Relaxed crystal structures

GdBi7In8S24 (Cm), relaxed in HSEsol:
{"group": "Cm", "cell": {"a": 13.025, "b": 15.467, "c": 9.844, "beta": 90.59}, "sites": [["Gd", "2a", 0.0481, 0, 0.334], ["Bi", "2a", 0.5475, 0, 0.3475], ["Bi", "4b", 0.0482, 0.2509, 0.3464], ["Bi", "4b", 0.4532, 0.1251, 0.6556], ["Bi", "4b", 0.4553, 0.3763, 0.6474], ["In", "2a", 0.3736, 0, 0.9964], ["In", "2a", 0.8709, 0, 0.9951], ["In", "4b", 0.3719, 0.2487, 0.996], ["In", "4b", 0.1271, 0.1251, 0.0042], ["In", "4b", 0.128, 0.3746, 0.0048], ["S", "2a", 0.0388, 0, 0.8575], ["S", "2a", 0.5405, 0, 0.8534], ["S", "4b", 0.0386, 0.2495, 0.857], ["S", "4b", 0.46, 0.1244, 0.1461], ["S", "4b", 0.4626, 0.3771, 0.1531], ["S", "2a", 0.2074, 0, 0.146], ["S", "2a", 0.7083, 0, 0.145], ["S", "4b", 0.209, 0.2494, 0.1449], ["S", "4b", 0.2913, 0.1236, 0.857], ["S", "4b", 0.2922, 0.3739, 0.8595], ["S", "2a", 0.3753, 0, 0.5014], ["S", "2a", 0.8777, 0, 0.4941], ["S", "4b", 0.3757, 0.2498, 0.4988], ["S", "4b", 0.1238, 0.1259, 0.4976], ["S", "4b", 0.1252, 0.3762, 0.5027]]}

GdBi7In8S24 (Cm), relaxed in r2SCAN+rVV10:
{"group": "Cm", "cell": {"a": 13.038, "b": 15.575, "c": 12.021, "beta": 125.53}, "sites": [["Gd", "2a", 0.2264, 0, 0.3384], ["Bi", "2a", 0.7319, 0, 0.3537], ["Bi", "4b", 0.2317, 0.2509, 0.3514], ["Bi", "4b", 0.7697, 0.1258, 0.6491], ["Bi", "4b", 0.769, 0.3771, 0.6413], ["In", "2a", 0.3689, 0, 0.9928], ["In", "2a", 0.8688, 0, 0.995], ["In", "4b", 0.3687, 0.2485, 0.9941], ["In", "4b", 0.1312, 0.1257, 0.0046], ["In", "4b", 0.1308, 0.3752, 0.0055], ["S", "2a", 0.9624, 0, 0.8543], ["S", "2a", 0.4623, 0, 0.8497], ["S", "4b", 0.962, 0.2494, 0.8533], ["S", "4b", 0.5376, 0.1242, 0.148], ["S", "4b", 0.5446, 0.3767, 0.1548], ["S", "2a", 0.2875, 0, 0.1504], ["S", "2a", 0.788, 0, 0.1479], ["S", "4b", 0.2886, 0.2505, 0.148], ["S", "4b", 0.2127, 0.1241, 0.8525], ["S", "4b", 0.2146, 0.3744, 0.8545], ["S", "2a", 0.6142, 0, 0.481], ["S", "2a", 0.1143, 0, 0.4752], ["S", "4b", 0.6137, 0.2497, 0.479], ["S", "4b", 0.383, 0.1251, 0.514], ["S", "4b", 0.3877, 0.376, 0.522]]}
